Relaxed structures from a DFT study of Ru on Ni's site at the 1/2⟨110⟩ edge dislocation in Ni (Fm-3m)

They can include metastable forms and reference structures, such as a clean host or a free molecule. Learned potentials proposed many of the starting structures, and made any amorphous part.

The defect in the dipole's cell (Ni743Ru, net moment 478.7 μB), relaxed in RPBE with the first 506 atoms held:
744
Lattice="39.1815 0 0 0.065 24.6281 2.177 0 0 8.7077" pbc="T T T"
Ni 5.108 1.244 0.644
Ni 7.734 1.296 0.631
Ni 10.379 1.299 0.629
Ni 13.014 1.258 0.639
Ni 28.683 6.847 0.636
Ni 23.668 6.92 0.636
Ni 26.174 6.865 0.636
Ni 31.193 6.863 0.636
Ni 33.701 6.915 0.635
Ni 21.172 7.009 0.636
Ni 36.202 7.001 0.634
Ni 18.698 7.128 0.649
Ni 38.684 7.111 0.64
Ni 20.858 0.911 0.698
Ni 18.248 1.038 0.679
Ni 39.068 1.021 0.682
Ni 2.495 1.144 0.663
Ni 15.633 1.165 0.658
Ni 1.95 7.242 0.672
Ni 16.267 7.271 0.694
Ni 4.35 7.377 0.751
Ni 13.881 7.39 0.792
Ni 6.726 7.414 0.866
Ni 9.112 7.386 0.933
Ni 11.504 7.396 0.901
Ni 17.029 3.124 1.344
Ni 3.725 3.226 1.322
Ni 14.4 3.247 1.309
Ni 6.372 3.305 1.284
Ni 9.052 3.316 1.261
Ni 11.738 3.307 1.273
Ni 22.227 2.881 1.39
Ni 19.637 2.994 1.37
Ni 37.691 2.981 1.375
Ni 1.107 3.103 1.352
Ni 24.971 8.947 1.364
Ni 27.45 8.913 1.356
Ni 29.931 8.911 1.356
Ni 32.411 8.943 1.363
Ni 22.498 9.021 1.375
Ni 34.887 9.013 1.372
Ni 20.04 9.131 1.393
Ni 37.35 9.117 1.386
Ni 0.614 9.246 1.412
Ni 17.6 9.268 1.424
Ni 20.211 15.354 1.45
Ni 3.046 9.382 1.454
Ni 15.171 9.404 1.471
Ni 5.475 9.473 1.51
Ni 12.743 9.474 1.529
Ni 0.458 15.472 1.48
Ni 17.768 15.489 1.479
Ni 2.919 15.581 1.495
Ni 15.308 15.595 1.495
Ni 5.393 15.655 1.505
Ni 7.874 15.692 1.512
Ni 10.355 15.694 1.513
Ni 12.835 15.663 1.506
Ni 7.901 9.487 1.557
Ni 10.321 9.48 1.565
Ni 7.706 5.32 1.839
Ni 10.4 5.315 1.826
Ni 4.979 5.29 1.928
Ni 13.115 5.297 1.888
Ni 18.449 5.08 2.047
Ni 2.304 5.186 2.016
Ni 15.824 5.208 1.991
Ni 26.131 4.813 2.101
Ni 28.675 4.793 2.104
Ni 31.219 4.811 2.102
Ni 23.583 4.872 2.093
Ni 33.765 4.868 2.095
Ni 21.026 4.964 2.076
Ni 36.318 4.956 2.081
Ni 38.884 5.065 2.058
Ni 23.775 11.042 2.103
Ni 21.322 11.14 2.126
Ni 36.073 11.129 2.122
Ni 38.519 11.255 2.146
Ni 6.521 23.87 2.143
Ni 9.123 23.899 2.14
Ni 11.729 23.88 2.143
Ni 18.88 11.273 2.152
Ni 1.777 11.389 2.175
Ni 16.441 11.41 2.183
Ni 4.22 11.498 2.208
Ni 13.998 11.509 2.219
Ni 6.668 11.551 2.242
Ni 19.109 17.493 2.223
Ni 1.602 17.592 2.234
Ni 16.632 17.608 2.233
Ni 4.101 17.68 2.233
Ni 6.608 17.737 2.232
Ni 11.627 17.743 2.233
Ni 14.134 17.693 2.233
Ni 9.118 17.758 2.233
Ni 19.539 23.582 2.188
Ni 1.325 23.69 2.171
Ni 16.931 23.709 2.169
Ni 3.924 23.797 2.155
Ni 14.329 23.814 2.152
Ni 9.111 11.559 2.261
Ni 11.552 11.55 2.251
Ni 1.19 1.083 2.85
Ni 16.941 1.103 2.846
Ni 3.801 1.199 2.83
Ni 14.324 1.217 2.825
Ni 6.419 1.277 2.813
Ni 9.055 1.302 2.806
Ni 11.7 1.285 2.81
Ni 29.938 6.85 2.813
Ni 24.92 6.888 2.813
Ni 27.428 6.852 2.813
Ni 32.447 6.885 2.813
Ni 22.418 6.961 2.812
Ni 34.953 6.954 2.812
Ni 19.931 7.065 2.817
Ni 37.446 7.053 2.812
Ni 0.732 7.174 2.829
Ni 17.476 7.196 2.843
Ni 19.554 0.973 2.865
Ni 3.156 7.313 2.882
Ni 15.07 7.342 2.914
Ni 20.15 13.279 2.883
Ni 0.512 13.399 2.909
Ni 17.709 13.417 2.911
Ni 2.961 13.516 2.931
Ni 15.26 13.531 2.935
Ni 5.305 19.762 2.947
Ni 7.85 19.805 2.942
Ni 10.393 19.809 2.942
Ni 12.938 19.773 2.947
Ni 5.539 7.412 2.986
Ni 12.693 7.405 3.028
Ni 5.42 13.593 2.951
Ni 7.882 13.627 2.967
Ni 10.342 13.628 2.97
Ni 12.802 13.6 2.956
Ni 18.051 19.599 2.978
Ni 2.755 19.685 2.958
Ni 15.489 19.701 2.958
Ni 7.917 7.398 3.088
Ni 10.31 7.385 3.107
Ni 7.709 3.316 3.446
Ni 10.396 3.313 3.439
Ni 38.988 3.041 3.541
Ni 18.335 3.058 3.535
Ni 2.413 3.166 3.515
Ni 15.718 3.189 3.505
Ni 5.044 3.275 3.48
Ni 13.074 3.287 3.467
Ni 26.21 8.926 3.536
Ni 28.69 8.908 3.532
Ni 31.171 8.923 3.536
Ni 23.733 8.979 3.546
Ni 33.65 8.973 3.544
Ni 23.518 2.835 3.574
Ni 20.934 2.935 3.558
Ni 36.397 2.925 3.561
Ni 21.267 9.072 3.56
Ni 36.121 9.061 3.555
Ni 18.818 9.197 3.583
Ni 38.576 9.179 3.574
Ni 1.832 9.315 3.608
Ni 16.385 9.34 3.623
Ni 18.992 15.424 3.644
Ni 3.975 21.765 3.647
Ni 6.55 21.832 3.638
Ni 11.697 21.841 3.638
Ni 14.274 21.78 3.647
Ni 9.123 21.859 3.636
Ni 4.26 9.437 3.658
Ni 13.957 9.45 3.677
Ni 6.689 9.487 3.714
Ni 9.111 9.482 3.743
Ni 11.531 9.481 3.729
Ni 1.686 15.53 3.666
Ni 16.54 15.546 3.665
Ni 4.155 15.623 3.677
Ni 14.072 15.634 3.678
Ni 6.633 15.678 3.686
Ni 9.115 15.697 3.69
Ni 11.595 15.683 3.687
Ni 19.453 21.563 3.685
Ni 1.394 21.666 3.663
Ni 16.857 21.684 3.663
Ni 9.055 5.318 4.001
Ni 11.751 5.312 4.023
Ni 6.346 5.315 4.052
Ni 14.48 5.262 4.12
Ni 19.742 5.019 4.241
Ni 37.598 5.008 4.248
Ni 0.997 5.125 4.218
Ni 17.145 5.144 4.201
Ni 3.63 5.245 4.156
Ni 24.858 4.838 4.275
Ni 27.404 4.798 4.28
Ni 29.947 4.797 4.28
Ni 32.491 4.835 4.277
Ni 22.306 4.915 4.263
Ni 35.04 4.909 4.266
Ni 22.548 11.086 4.291
Ni 20.1 11.204 4.315
Ni 37.297 11.19 4.31
Ni 0.557 11.322 4.337
Ni 17.661 11.343 4.344
Ni 2.625 23.747 4.339
Ni 5.222 23.839 4.325
Ni 15.63 23.765 4.337
Ni 7.821 23.89 4.318
Ni 10.426 23.895 4.318
Ni 13.029 23.852 4.323
Ni 2.998 11.449 4.368
Ni 5.444 11.532 4.402
Ni 12.774 11.536 4.413
Ni 15.22 11.467 4.377
Ni 7.89 11.559 4.431
Ni 10.331 11.557 4.436
Ni 2.849 17.64 4.411
Ni 17.874 17.554 4.407
Ni 5.354 17.713 4.409
Ni 12.881 17.723 4.41
Ni 15.385 17.654 4.41
Ni 7.863 17.752 4.409
Ni 10.373 17.755 4.41
Ni 20.846 23.517 4.375
Ni 18.234 23.647 4.355
Ni 39.206 23.63 4.357
Ni 18.248 1.038 5.032
Ni 39.068 1.021 5.036
Ni 2.495 1.144 5.017
Ni 5.109 1.244 4.998
Ni 15.633 1.165 5.012
Ni 7.734 1.296 4.985
Ni 10.379 1.299 4.983
Ni 13.014 1.258 4.993
Ni 28.683 6.847 4.99
Ni 23.668 6.92 4.989
Ni 26.174 6.865 4.99
Ni 31.193 6.863 4.99
Ni 33.701 6.915 4.989
Ni 21.172 7.009 4.99
Ni 36.202 7.001 4.988
Ni 18.698 7.128 5.003
Ni 38.684 7.111 4.994
Ni 1.95 7.242 5.026
Ni 16.267 7.271 5.048
Ni 21.369 13.211 5.044
Ni 20.858 0.911 5.052
Ni 4.35 7.376 5.105
Ni 13.881 7.39 5.146
Ni 18.93 13.349 5.075
Ni 38.473 13.333 5.073
Ni 1.735 13.461 5.097
Ni 16.486 13.479 5.1
Ni 4.189 13.56 5.118
Ni 6.651 13.615 5.137
Ni 9.112 13.63 5.148
Ni 11.572 13.618 5.142
Ni 14.032 13.571 5.123
Ni 1.477 19.636 5.143
Ni 4.031 19.727 5.128
Ni 14.212 19.741 5.128
Ni 16.768 19.653 5.144
Ni 6.578 19.788 5.12
Ni 9.122 19.812 5.119
Ni 11.665 19.796 5.121
Ni 6.726 7.414 5.22
Ni 19.341 19.54 5.171
Ni 9.112 7.386 5.287
Ni 11.504 7.395 5.255
Ni 6.372 3.305 5.638
Ni 9.051 3.316 5.615
Ni 11.738 3.307 5.626
Ni 22.227 2.881 5.744
Ni 19.637 2.994 5.724
Ni 37.691 2.981 5.728
Ni 1.107 3.103 5.706
Ni 17.029 3.124 5.698
Ni 3.725 3.226 5.675
Ni 14.4 3.247 5.663
Ni 24.971 8.947 5.717
Ni 27.45 8.913 5.71
Ni 29.931 8.911 5.71
Ni 32.411 8.943 5.716
Ni 22.498 9.021 5.729
Ni 34.887 9.013 5.726
Ni 20.04 9.131 5.746
Ni 37.35 9.117 5.739
Ni 0.614 9.246 5.765
Ni 17.6 9.268 5.778
Ni 3.046 9.382 5.808
Ni 15.171 9.404 5.825
Ni 20.211 15.354 5.804
Ni 0.458 15.472 5.834
Ni 17.768 15.489 5.833
Ni 2.919 15.581 5.849
Ni 15.308 15.595 5.849
Ni 18.153 21.625 5.85
Ni 2.686 21.719 5.832
Ni 15.564 21.736 5.831
Ni 5.263 21.803 5.819
Ni 12.985 21.815 5.818
Ni 7.837 21.851 5.813
Ni 10.41 21.855 5.814
Ni 5.475 9.473 5.864
Ni 7.901 9.487 5.911
Ni 10.321 9.48 5.919
Ni 12.743 9.474 5.883
Ni 5.393 15.655 5.858
Ni 7.874 15.692 5.866
Ni 10.355 15.694 5.867
Ni 12.835 15.663 5.86
Ni 7.706 5.32 6.193
Ni 10.4 5.315 6.18
Ni 13.115 5.297 6.241
Ni 15.824 5.208 6.345
Ni 4.98 5.29 6.282
Ni 23.583 4.872 6.447
Ni 33.765 4.868 6.449
Ni 21.026 4.964 6.43
Ni 36.318 4.956 6.435
Ni 18.449 5.08 6.401
Ni 38.884 5.065 6.412
Ni 2.304 5.186 6.37
Ni 26.131 4.813 6.455
Ni 28.675 4.793 6.458
Ni 31.219 4.811 6.456
Ni 23.775 11.042 6.457
Ni 21.322 11.14 6.479
Ni 36.073 11.129 6.476
Ni 18.88 11.273 6.506
Ni 38.519 11.255 6.5
Ni 1.777 11.389 6.529
Ni 16.441 11.41 6.537
Ni 19.539 23.582 6.542
Ni 1.325 23.69 6.525
Ni 16.931 23.709 6.523
Ni 3.924 23.797 6.508
Ni 14.329 23.814 6.506
Ni 6.521 23.87 6.497
Ni 9.123 23.899 6.494
Ni 11.729 23.88 6.496
Ni 4.22 11.498 6.562
Ni 13.998 11.509 6.572
Ni 6.668 11.551 6.596
Ni 9.111 11.559 6.614
Ni 11.552 11.55 6.605
Ni 19.109 17.493 6.577
Ni 1.602 17.592 6.588
Ni 16.632 17.608 6.587
Ni 4.101 17.68 6.587
Ni 6.608 17.737 6.586
Ni 11.627 17.743 6.587
Ni 14.134 17.693 6.587
Ni 9.118 17.758 6.587
Ni 19.554 0.973 7.219
Ni 1.19 1.083 7.204
Ni 16.941 1.103 7.2
Ni 3.801 1.199 7.184
Ni 14.324 1.217 7.179
Ni 6.419 1.277 7.167
Ni 9.056 1.302 7.16
Ni 11.699 1.285 7.164
Ni 29.938 6.85 7.167
Ni 24.92 6.888 7.167
Ni 27.428 6.852 7.167
Ni 32.447 6.885 7.167
Ni 22.418 6.961 7.166
Ni 34.953 6.954 7.166
Ni 19.931 7.065 7.171
Ni 37.446 7.053 7.167
Ni 0.732 7.174 7.183
Ni 17.476 7.196 7.197
Ni 3.156 7.313 7.236
Ni 20.15 13.279 7.237
Ni 15.07 7.342 7.268
Ni 5.539 7.412 7.34
Ni 0.512 13.399 7.263
Ni 17.709 13.417 7.265
Ni 2.961 13.516 7.285
Ni 15.26 13.531 7.289
Ni 5.42 13.593 7.305
Ni 7.882 13.627 7.321
Ni 10.342 13.628 7.324
Ni 12.802 13.6 7.31
Ni 18.051 19.599 7.332
Ni 2.755 19.685 7.312
Ni 15.489 19.701 7.312
Ni 5.305 19.762 7.3
Ni 7.85 19.805 7.296
Ni 10.393 19.809 7.296
Ni 12.938 19.773 7.301
Ni 7.917 7.398 7.442
Ni 12.694 7.405 7.382
Ni 10.31 7.385 7.461
Ni 5.044 3.275 7.834
Ni 7.709 3.316 7.8
Ni 10.396 3.314 7.793
Ni 13.074 3.287 7.821
Ni 23.518 2.835 7.928
Ni 20.934 2.935 7.912
Ni 36.397 2.925 7.915
Ni 38.988 3.041 7.895
Ni 18.335 3.058 7.889
Ni 2.413 3.167 7.869
Ni 15.718 3.19 7.859
Ni 26.21 8.926 7.89
Ni 28.69 8.908 7.886
Ni 31.171 8.923 7.89
Ni 23.733 8.979 7.9
Ni 33.65 8.973 7.898
Ni 21.267 9.072 7.914
Ni 36.121 9.061 7.909
Ni 18.818 9.197 7.937
Ni 38.576 9.179 7.928
Ni 1.832 9.315 7.962
Ni 16.385 9.34 7.977
Ni 4.26 9.437 8.012
Ni 13.957 9.45 8.031
Ni 18.992 15.424 7.998
Ni 1.686 15.53 8.02
Ni 16.54 15.546 8.019
Ni 4.155 15.623 8.031
Ni 14.072 15.634 8.032
Ni 6.633 15.678 8.04
Ni 9.115 15.697 8.045
Ni 11.595 15.683 8.042
Ni 19.453 21.563 8.038
Ni 1.394 21.666 8.017
Ni 16.857 21.684 8.016
Ni 3.975 21.765 8.001
Ni 6.55 21.832 7.992
Ni 11.697 21.841 7.992
Ni 14.274 21.78 8.001
Ni 9.123 21.859 7.99
Ni 6.689 9.487 8.068
Ni 9.111 9.482 8.098
Ni 11.531 9.481 8.083
Ni 6.346 5.315 8.406
Ni 9.054 5.318 8.355
Ni 11.751 5.312 8.377
Ni 3.63 5.245 8.51
Ni 14.48 5.262 8.474
Ni 24.858 4.838 8.629
Ni 27.404 4.798 8.634
Ni 29.947 4.797 8.635
Ni 32.491 4.835 8.631
Ni 22.306 4.915 8.617
Ni 35.04 4.909 8.62
Ni 19.742 5.019 8.595
Ni 37.598 5.008 8.602
Ni 0.997 5.125 8.572
Ni 17.145 5.144 8.556
Ni 22.548 11.086 8.645
Ni 20.1 11.204 8.669
Ni 37.297 11.19 8.664
Ni 0.557 11.322 8.691
Ni 17.661 11.343 8.698
Ni 2.998 11.449 8.722
Ni 15.22 11.467 8.731
Ni 20.846 23.517 8.729
Ni 18.234 23.647 8.709
Ni 39.206 23.63 8.711
Ni 2.625 23.747 8.694
Ni 5.222 23.839 8.679
Ni 15.63 23.765 8.691
Ni 7.821 23.89 8.672
Ni 10.426 23.895 8.672
Ni 13.029 23.852 8.677
Ni 5.444 11.532 8.757
Ni 12.774 11.536 8.767
Ni 7.89 11.559 8.785
Ni 10.331 11.557 8.79
Ni 2.85 17.64 8.765
Ni 17.874 17.554 8.761
Ni 5.354 17.713 8.763
Ni 12.881 17.723 8.764
Ni 15.385 17.654 8.764
Ni 7.863 17.752 8.763
Ni 10.373 17.755 8.764
Ni 21.369 13.211 9.398
Ni 18.93 13.349 9.429
Ni 38.473 13.333 9.427
Ni 1.735 13.461 9.452
Ni 16.486 13.479 9.454
Ni 4.189 13.56 9.472
Ni 6.651 13.615 9.491
Ni 9.112 13.63 9.502
Ni 11.572 13.618 9.496
Ni 14.032 13.571 9.477
Ni 19.341 19.54 9.525
Ni 1.477 19.636 9.497
Ni 4.031 19.727 9.482
Ni 14.212 19.741 9.482
Ni 16.768 19.653 9.498
Ni 6.578 19.788 9.475
Ni 9.121 19.812 9.473
Ni 11.665 19.796 9.475
Ni 18.153 21.625 10.204
Ni 2.686 21.719 10.186
Ni 15.564 21.736 10.185
Ni 5.263 21.803 10.173
Ni 12.985 21.815 10.173
Ni 7.837 21.851 10.168
Ni 10.41 21.855 10.168
Ni 26.055 0.738 0.727
Ni 28.664 0.708 0.725
Ni 31.269 0.731 0.723
Ni 23.458 0.803 0.715
Ni 33.871 0.804 0.717
Ni 36.466 0.901 0.699
Ni 25.067 15.133 1.347
Ni 24.806 2.798 1.403
Ni 27.382 2.753 1.408
Ni 29.955 2.752 1.408
Ni 32.529 2.795 1.403
Ni 35.107 2.876 1.392
Ni 32.337 15.118 1.353
Ni 22.639 15.216 1.405
Ni 34.766 15.207 1.409
Ni 37.196 15.342 1.453
Ni 28.7 17.213 1.94
Ni 26.312 17.202 1.98
Ni 31.099 17.166 2.007
Ni 26.234 10.989 2.083
Ni 28.694 10.972 2.075
Ni 31.156 10.984 2.084
Ni 33.618 11.034 2.102
Ni 23.937 17.224 2.093
Ni 33.47 17.214 2.107
Ni 35.863 17.346 2.191
Ni 21.546 17.353 2.184
Ni 38.305 17.478 2.226
Ni 27.39 23.324 2.241
Ni 30.05 23.313 2.237
Ni 24.77 23.357 2.227
Ni 32.692 23.367 2.229
Ni 35.296 23.449 2.207
Ni 22.153 23.456 2.208
Ni 37.904 23.569 2.189
Ni 27.477 13.047 2.789
Ni 29.919 13.039 2.792
Ni 25.033 13.073 2.814
Ni 32.366 13.063 2.817
Ni 22.588 13.151 2.85
Ni 27.362 0.713 2.902
Ni 29.968 0.713 2.899
Ni 24.757 0.763 2.899
Ni 32.568 0.758 2.896
Ni 35.166 0.847 2.885
Ni 22.158 0.853 2.884
Ni 37.766 0.96 2.868
Ni 34.812 13.142 2.851
Ni 37.253 13.266 2.882
Ni 20.64 19.477 3.014
Ni 36.797 19.466 3.008
Ni 0.197 19.583 2.977
Ni 34.164 19.349 3.068
Ni 23.29 19.355 3.087
Ni 26.01 19.295 3.182
Ni 28.699 19.289 3.239
Ni 31.459 19.283 3.192
Ni 26.28 15.123 3.499
Ni 28.7 15.117 3.482
Ni 31.122 15.103 3.511
Ni 28.669 2.746 3.585
Ni 26.095 2.769 3.583
Ni 31.242 2.767 3.583
Ni 33.817 2.83 3.576
Ni 23.853 15.164 3.553
Ni 33.551 15.155 3.559
Ni 21.426 15.283 3.606
Ni 35.979 15.274 3.61
Ni 38.415 15.409 3.645
Ni 24.703 21.328 3.749
Ni 32.752 21.326 3.748
Ni 22.066 21.432 3.713
Ni 35.379 21.426 3.71
Ni 37.985 21.549 3.684
Ni 27.369 21.298 3.783
Ni 30.073 21.285 3.777
Ni 27.503 17.215 4.122
Ni 29.899 17.201 4.129
Ni 25.124 17.199 4.211
Ni 32.28 17.183 4.229
Ni 25.004 11.01 4.269
Ni 27.464 10.977 4.254
Ni 29.925 10.974 4.255
Ni 32.388 11.003 4.27
Ni 34.847 11.076 4.289
Ni 22.746 17.28 4.322
Ni 34.659 17.277 4.334
Ni 20.334 17.426 4.386
Ni 37.077 17.415 4.39
Ni 0.359 17.537 4.409
Ni 26.08 23.329 4.412
Ni 28.727 23.302 4.411
Ni 31.369 23.322 4.405
Ni 23.46 23.401 4.395
Ni 33.991 23.398 4.395
Ni 36.601 23.508 4.375
Ni 28.698 13.041 4.964
Ni 31.142 13.044 4.981
Ni 23.81 13.104 5.009
Ni 26.255 13.055 4.975
Ni 33.59 13.095 5.011
Ni 36.033 13.201 5.044
Ni 26.061 0.731 5.077
Ni 28.665 0.705 5.079
Ni 31.268 0.729 5.077
Ni 23.459 0.803 5.069
Ni 33.866 0.797 5.068
Ni 36.465 0.901 5.053
Ni 21.955 19.413 5.22
Ni 35.487 19.405 5.212
Ni 38.092 19.525 5.167
Ni 24.651 19.315 5.318
Ni 32.825 19.305 5.303
Ni 27.349 19.289 5.392
Ni 30.074 19.281 5.383
Ni 35.106 2.875 5.746
Ni 25.067 15.134 5.701
Ni 27.489 15.118 5.661
Ni 29.91 15.111 5.666
Ni 32.337 15.121 5.709
Ni 24.807 2.797 5.756
Ni 27.382 2.752 5.761
Ni 29.955 2.752 5.761
Ni 32.529 2.794 5.757
Ni 22.639 15.216 5.759
Ni 34.765 15.209 5.763
Ni 37.195 15.343 5.807
Ni 0.101 21.609 5.85
Ni 26.034 21.304 5.945
Ni 31.413 21.293 5.934
Ni 23.381 21.372 5.908
Ni 34.067 21.369 5.904
Ni 20.757 21.497 5.875
Ni 36.684 21.487 5.873
Ni 28.726 21.285 5.953
Ni 26.311 17.202 6.335
Ni 28.699 17.212 6.28
Ni 31.09 17.184 6.338
Ni 26.233 10.989 6.437
Ni 28.694 10.972 6.429
Ni 31.156 10.983 6.438
Ni 23.937 17.223 6.447
Ni 33.618 11.034 6.456
Ni 33.465 17.217 6.463
Ni 35.861 17.346 6.545
Ni 21.546 17.353 6.538
Ni 37.904 23.569 6.543
Ni 38.304 17.478 6.58
Ni 27.405 23.307 6.588
Ni 30.05 23.312 6.58
Ni 24.77 23.358 6.582
Ni 32.679 23.351 6.577
Ni 35.295 23.449 6.562
Ni 22.153 23.456 6.562
Ni 27.475 13.042 7.142
Ni 29.919 13.039 7.145
Ni 35.165 0.846 7.238
Ni 22.159 0.853 7.238
Ni 37.766 0.96 7.222
Ni 25.032 13.072 7.168
Ni 32.367 13.062 7.171
Ni 34.812 13.142 7.204
Ni 22.588 13.151 7.204
Ni 37.253 13.266 7.235
Ni 27.361 0.714 7.256
Ni 29.967 0.714 7.255
Ni 24.759 0.762 7.251
Ni 32.568 0.76 7.251
Ni 0.197 19.582 7.33
Ni 34.16 19.348 7.433
Ni 23.29 19.355 7.44
Ni 20.64 19.477 7.368
Ni 36.796 19.466 7.362
Ni 26.009 19.293 7.546
Ni 31.442 19.285 7.512
Ni 28.717 19.283 7.55
Ni 28.696 15.106 7.833
Ni 28.669 2.747 7.939
Ni 26.095 2.77 7.936
Ni 31.242 2.768 7.937
Ni 33.817 2.832 7.929
Ni 26.279 15.121 7.853
Ni 31.123 15.105 7.859
Ni 23.853 15.164 7.907
Ni 33.551 15.155 7.913
Ni 21.426 15.283 7.96
Ni 35.979 15.274 7.964
Ni 38.415 15.409 7.999
Ni 37.986 21.549 8.038
Ni 24.703 21.327 8.104
Ni 27.375 21.291 8.126
Ni 30.072 21.292 8.127
Ni 32.748 21.323 8.093
Ni 22.065 21.432 8.067
Ni 35.378 21.425 8.065
Ni 27.504 17.209 8.474
Ni 29.895 17.181 8.459
Ni 25.004 11.01 8.623
Ni 27.464 10.976 8.608
Ni 29.925 10.973 8.609
Ni 32.388 11.002 8.624
Ni 34.847 11.076 8.642
Ni 25.124 17.198 8.565
Ni 32.276 17.183 8.58
Ni 22.746 17.281 8.676
Ni 34.658 17.276 8.687
Ni 20.333 17.426 8.739
Ni 37.077 17.415 8.744
Ni 23.46 23.401 8.749
Ni 33.988 23.396 8.746
Ni 36.6 23.508 8.729
Ni 0.359 17.537 8.763
Ni 26.085 23.326 8.763
Ni 28.726 23.305 8.766
Ni 31.369 23.326 8.761
Ni 28.697 13.039 9.317
Ni 31.142 13.044 9.332
Ni 26.255 13.054 9.329
Ni 23.81 13.104 9.363
Ni 33.59 13.094 9.364
Ni 36.033 13.201 9.397
Ni 38.095 19.525 9.521
Ni 21.952 19.413 9.574
Ni 35.494 19.405 9.565
Ni 24.642 19.314 9.67
Ni 27.375 19.289 9.742
Ru 30.069 19.278 9.747
Ni 32.797 19.309 9.658
Ni 27.491 15.119 10.014
Ni 29.91 15.104 10.019
Ni 20.756 21.498 10.229
Ni 36.685 21.487 10.227
Ni 0.101 21.61 10.204
Ni 26.037 21.302 10.296
Ni 28.709 21.306 10.317
Ni 31.429 21.314 10.297
Ni 23.38 21.372 10.261
Ni 34.066 21.369 10.257
